Relaxed structures: amorphous Co59P21Fe20

A learned potential made each cell by melting and quenching, and DFT then relaxed it at 0 K.

A cell of the glass, with its volume free (59 Co, 20 Fe and 21 P atoms), relaxed in r2SCAN:
100
Lattice="10.3677 0 0 0 10.3677 0 0 0 10.3677" pbc="T T T"
Co 3.871 5.928 0.137
Co 8.339 0.581 0.335
Fe 3.716 8.563 0.325
P 3.594 3.196 0.404
P 0.089 5.588 0.487
Co 7.643 2.985 0.807
Co 4.125 0.66 0.855
Fe 6.334 5.157 0.893
Fe 1.55 7.305 0.899
Co 6.46 9.248 0.863
Co 2.089 4.684 1.007
Fe 0.615 9.985 1.068
Co 9.599 7.526 1.216
Co 10.166 3.511 1.271
Co 5.354 7.212 1.516
Co 5.391 2.776 1.617
Co 8.49 5.394 1.789
P 1.094 1.638 2.124
Co 6.722 0.862 2.169
P 7.433 7.38 2.234
P 2.543 8.897 2.187
Fe 8.776 9.456 2.199
Fe 9.053 1.749 2.332
Co 2.974 2.67 2.406
Fe 4.566 4.809 2.528
Co 3.173 6.694 2.451
Co 4.729 9.367 2.656
Co 0.485 5.541 2.774
P 4.642 1.234 3.113
P 9.127 3.953 3.227
Co 0.632 8.306 3.167
Co 2.597 0.346 3.263
Fe 6.875 3.582 3.28
P 2.377 4.577 3.441
Co 0.775 3.105 3.723
Co 0.154 0.507 3.841
Fe 5.323 7.279 3.921
Co 6.903 9.074 3.859
P 8.232 0.458 4.024
P 9.693 6.834 4.075
Fe 7.548 6.116 4.197
Co 3.041 8.27 4.237
Fe 4.361 3.041 4.553
Co 6.339 1.364 4.666
Co 3.676 5.759 4.726
Co 8.776 2.436 4.838
P 5.646 4.836 4.837
Fe 9.369 9.026 4.985
Fe 1.409 6.528 5.067
Fe 4.484 10.093 5.111
Co 9.799 4.75 5.186
Co 2.061 1.367 5.328
Co 1.374 9.418 5.388
P 7.081 7.821 5.702
Co 2.358 3.858 5.8
P 0.449 2.816 5.878
Co 7.377 4.258 6.085
P 3.784 7.739 6.138
Co 9.306 6.969 6.238
Fe 7.41 10.047 6.255
Co 10.035 0.769 6.408
Co 5.563 6.367 6.427
P 7.369 2.131 6.505
P 3.695 2.188 6.631
Co 2.95 5.902 6.986
Co 5.048 3.854 7.076
Co 5.389 8.868 7.121
Co 3.32 0.08 7.155
Co 0.705 5.157 7.183
Co 1.134 7.585 7.188
Co 5.669 1.066 7.391
Co 9.358 3.162 7.424
P 8.71 5.299 7.457
Co 9.449 9.07 7.552
P 1.227 9.936 7.557
Co 1.581 2.065 7.777
Fe 7.586 7.561 7.922
Co 8.274 0.936 8.143
Co 6.69 5.42 8.432
P 4.529 5.65 8.419
Co 3.232 8.125 8.394
Co 7.09 3.05 8.478
Co 2.885 4.065 8.699
Co 3.903 1.881 8.914
Co 9.805 6.718 8.892
Co 6.896 9.615 8.912
P 4.645 9.993 9.021
Fe 1.869 6.181 9.12
Co 0.03 0.544 9.187
Co 0.486 4.053 9.272
Co 5.471 7.562 9.333
Co 0.914 8.574 9.443
Co 2.397 0.021 9.46
P 9.312 2.432 9.662
Co 5.321 3.819 9.677
Fe 8.508 4.738 9.755
Co 8.943 8.954 9.844
Fe 6.143 1.361 9.988
Fe 1.615 2.111 10.326
Co 7.563 7.07 10.304

A cell of the glass, with its volume free (59 Co, 20 Fe and 21 P atoms), relaxed in r2SCAN:
100
Lattice="10.3782 0 0 0 10.3782 0 0 0 10.3782" pbc="T T T"
Co 6.662 2.209 0.082
Co 9.372 2.351 0.069
P 0.866 3.72 0.104
Co 2.659 7.459 0.065
Co 4.252 1.387 0.332
Co 5.189 4.251 0.369
Co 8.727 7.054 0.592
Fe 2.718 5.047 0.738
Co 4.749 6.608 0.763
Co 6.704 8.479 0.78
Co 4.454 8.976 0.941
Co 0.135 0.565 1.111
Co 2.17 2.28 1.226
Co 2.414 10.127 1.327
Co 0.133 5.434 1.373
Fe 0.676 7.976 1.379
Co 8.33 3.97 1.486
Co 6.769 5.741 1.605
Co 6.079 0.418 1.66
P 4.063 3.229 1.902
Co 8.784 9.492 1.94
Co 8.214 1.516 1.958
Fe -0.001 2.922 2.272
Co 6.192 2.875 2.411
Fe 3.139 7.572 2.411
Co 4.167 5.307 2.732
P 7.743 7.747 2.672
P 1.838 5.678 2.797
Co 5.583 7.401 2.918
Fe 8.842 5.818 3.037
P 4.778 9.48 3.005
Fe 3.897 1.293 3.09
P 0.497 9.48 3.075
Co 1.464 1.138 3.269
Co 2.371 3.458 3.385
Co 2.693 9.447 3.704
Fe 6.568 4.787 3.786
Co 6.877 9.599 3.817
P 6.932 1.448 3.914
Co 8.479 3.188 3.881
Co 0.995 7.395 3.866
Fe 9.331 0.827 3.965
Co 0.28 4.774 4.073
Co 4.562 3.446 4.298
Co 9.201 8.698 4.318
P 0.574 2.626 4.608
P 4.795 6.223 4.67
Co 2.719 5.416 4.847
Fe 7.127 7.087 4.86
Co 4.824 8.476 5.061
P 9.712 6.749 5.157
Co 0.976 10.144 5.279
Co 2.869 1.988 5.536
Co 8.357 5.064 5.456
Co 5.572 0.828 5.646
P 3.377 10.254 5.574
Co 2.376 8.15 5.799
Fe 7.433 2.734 6.048
P 6.698 9.175 5.998
Co 5.899 4.897 6.096
P 9.395 9.949 6.193
P 5.043 2.837 6.32
Co 1.1 3.893 6.325
Fe 9.757 1.761 6.407
P 1.77 6.122 6.633
Co 4.022 6.625 6.745
Fe 8.473 7.926 6.694
P 9.368 3.887 7.089
Fe 3.462 4.222 7.082
Co 10.073 5.95 7.168
Fe 6.248 6.996 7.257
Fe 4.581 9.318 7.301
Co 2.075 0.023 7.404
Fe 0.424 8.537 7.438
Co 7.674 0.14 7.455
P 2.111 2.346 7.588
Co 7.633 5.005 7.792
Co 4.154 1.437 7.883
Fe 2.592 7.81 8.203
P 6.263 1.484 8.353
Co 8.188 2.513 8.417
Co 5.669 3.602 8.366
Co 0.301 2.9 8.515
P 8.649 6.767 8.621
Co 9.959 0.505 8.652
Fe 1.761 5.272 8.756
Co 7.405 8.549 8.929
Co 4.192 5.621 8.975
Co 4.903 7.912 9.129
Co 3.251 3.319 9.445
Fe 3.367 9.884 9.422
Co 0.367 7.001 9.469
Co 1.774 1.243 9.591
Co 9.444 4.811 9.59
Co 6.563 6.292 9.637
Co 1.135 9.317 9.661
Fe 5.774 10.203 9.671
P 7.299 4.208 9.882
Co 8.063 0.299 10.147
P 9.442 9.014 10.243

A cell of the glass, with its volume free (59 Co, 20 Fe and 21 P atoms), relaxed in r2SCAN:
100
Lattice="10.356 0 0 0 10.356 0 0 0 10.356" pbc="T T T"
Co 4.531 4.127 0.116
Fe 3.909 10.027 0.265
P 0.892 6.285 0.409
Fe 7.977 6.464 0.42
P 10.181 9.533 0.394
Co 1.693 8.385 0.56
Co 8.034 9.204 0.733
Co 1.688 0.528 0.782
Fe 5.652 7.868 0.898
Co 8.665 3.507 1.11
Fe 0.741 2.716 1.23
Co 2.398 4.577 1.31
Co 6.16 2.823 1.352
Co 3.646 2.119 1.525
Fe 5.907 0.231 1.664
Co 6.238 5.459 1.702
Co 9.878 7.61 1.698
Fe 9.649 0.771 1.831
P 4.023 6.076 1.925
Co 3.61 8.393 2.026
Co 10.353 5.058 2.058
P 7.784 1.804 2.407
Co 1.87 6.812 2.366
P 3.576 0.163 2.573
P 8.309 5.468 2.59
Fe 7.379 7.742 2.57
Fe 4.611 3.977 2.659
Co 1.175 9.289 2.798
Fe 1.703 1.383 3.196
P 1.526 3.703 3.185
Co 9.826 2.739 3.34
Co 7.173 3.696 3.401
P 9.321 8.857 3.549
Co 5.305 9.189 3.547
Fe 7.6 10.234 3.464
Fe 5.593 1.698 3.665
Co 4.991 6.843 3.678
Co 2.922 5.239 4.011
Co 9.343 6.74 4.076
Co 2.859 8.345 4.314
Co 9.97 0.487 4.37
Fe 3.377 2.76 4.394
Co 6.969 5.838 4.396
P 1.136 6.668 4.354
Fe 9.148 4.412 4.708
Co 3.813 0.305 4.798
Co 7.83 1.955 4.922
Co 5.234 4.257 4.864
Fe 7.1 8.168 4.883
P 1.665 10.338 5.015
Co 0.427 8.587 5.282
Co 6.161 0.088 5.431
Co 1.074 3.799 5.396
P 4.5 6.119 5.738
P 9.832 2.307 5.812
Co 4.693 8.336 5.876
Co 5.31 2.264 6.073
P 8.328 5.945 6.146
Co 2.436 6.775 6.138
Fe 8.449 10.216 6.116
Co 2.619 1.708 6.343
Co 7.222 3.99 6.336
Co 0.06 6.362 6.344
Co 3.259 4.266 6.397
Co 6.362 6.584 6.869
Co 2.605 9.263 6.856
Fe 0.476 0.514 7.015
P 4.382 0.484 7.035
P 6.584 8.854 7.031
Co 8.521 7.902 7.065
Co 9.619 4.177 7.236
P 1.329 4.975 7.366
P 0.184 8.332 7.404
Co 8.638 1.889 7.61
Fe 5.262 4.621 7.735
Co 1.181 2.731 7.802
Co 6.547 0.578 7.922
P 6.548 2.7 8.047
Co 4.024 6.788 7.972
Co 3.915 2.717 8.127
Co 4.85 9.194 8.375
Co 8.089 5.696 8.516
Fe 1.512 6.876 8.559
Co 2.738 0.691 8.705
Fe 8.804 9.961 8.708
Co 2.878 4.753 8.926
Co 0.974 9.517 8.921
Co 7.107 7.919 9.078
P 2.978 8.519 9.112
P 8.896 3.455 9.201
Co 0.06 1.485 9.491
Co 5.691 6.118 9.528
Co 9.583 7.625 9.479
Co 0.476 4.405 9.671
Fe 5.146 1.741 9.842
Co 6.836 4.031 9.836
P 6.301 9.928 9.886
Co 2.447 2.658 9.958
Co 7.758 1.431 10.139
Co 3.327 6.647 10.349

A cell of the glass, with its volume free (59 Co, 20 Fe and 21 P atoms), relaxed in r2SCAN:
100
Lattice="10.3712 0 0 0 10.3712 0 0 0 10.3712" pbc="T T T"
P 1.792 10.145 0
Co 9.778 2.711 0.317
Co 4.625 7.272 0.278
Co 0.54 8.449 0.397
P 5.835 5.448 0.691
Co 7.181 7.221 0.676
Fe 1.796 6.286 0.817
Fe 9.396 6.709 0.793
Co 9.922 0.334 0.862
Co 3.689 4.897 1.023
Co 1.642 1.72 1.06
Co 2.877 8.559 1.233
Co 5.374 9.277 1.263
Co 6.045 3.379 1.366
Fe 7.679 9.509 1.351
P 9.532 4.628 1.451
Co 1.224 4.043 1.588
Co 3.661 0.494 1.671
Fe 7.898 1.551 1.994
P 5.702 1.145 2.252
Fe 3.668 2.937 2.349
P 3.714 6.833 2.319
P 10.329 8.08 2.438
Fe 7.604 5.316 2.548
Co 1.273 9.872 2.483
Fe 10.202 1.941 2.712
Fe 6.009 7.432 2.699
Co 5.191 5.122 3.006
Co 0.175 5.961 3.102
Co 9.112 10.073 3.18
Co 8.299 7.676 3.301
Co 2.614 5.176 3.362
Co 4.008 9.083 3.355
Co 6.573 9.83 3.436
Co 2.227 1.369 3.493
Co 2.004 7.627 3.502
P 1.41 3.347 3.631
Co 5.978 2.985 3.731
P 8.327 3.222 3.666
Fe 4.575 0.911 4.133
P 0.404 0.477 4.43
Co 4.177 6.88 4.529
Co 7.463 1.358 4.589
Fe 8.879 5.21 4.698
Co 0.081 8.487 4.667
Co 3.381 3.129 4.86
Co 6.703 6.276 4.9
P 5.885 8.334 4.898
Co 2.305 9.791 4.988
Fe 5.181 4.591 5.347
Co 8.231 9.483 5.323
Co 1.08 4.418 5.44
P 0.345 6.462 5.509
P 2.996 5.34 5.624
Fe 9.642 2.7 5.696
Co 7.453 3.696 5.976
Co 8.687 7.307 5.998
Co 6.056 10.306 5.962
P 3.585 0.95 6.091
Co 1.543 1.75 6.076
Co 5.509 2.286 6.086
Co 2.24 7.607 6.051
Co 4.207 8.87 6.352
Co 10.263 10.207 6.418
Co 8.121 1.189 6.833
P 7.397 5.721 7.043
Co 4.35 6.42 6.964
Co 6.549 7.914 7.009
Co 9.614 5.146 7.104
Fe 3.314 3.465 7.321
Co 0.261 7.949 7.3
Fe 2.223 9.75 7.472
Co 5.622 4.375 7.642
Co 8.448 9.205 7.713
Co 0.829 3.392 7.761
Co 1.759 5.609 7.756
P 10.21 1.422 7.896
P 6.505 0.168 8.08
Fe 4.467 1.238 8.098
Co 6.622 2.445 8.258
Fe 8.833 3.248 8.295
P 4.678 8.014 8.475
Co 8.557 6.819 8.664
Co 2.009 1.41 8.756
Co 0.195 9.906 8.84
Co 6.145 6.322 8.904
Co 2.449 7.785 8.98
Fe 3.778 5.592 9.095
P 0.44 6.873 9.173
Co 6.51 8.886 9.442
Fe 8.336 0.706 9.493
Co 4.838 3.431 9.619
Co 10.369 4.825 9.644
Co 3.878 9.824 9.597
Fe 2.177 3.727 9.772
P 8.863 8.745 9.866
Co 7.8 4.818 10.216
Fe 5.843 1.016 10.326
P 3.588 1.812 10.254
P 7.524 2.659 10.305
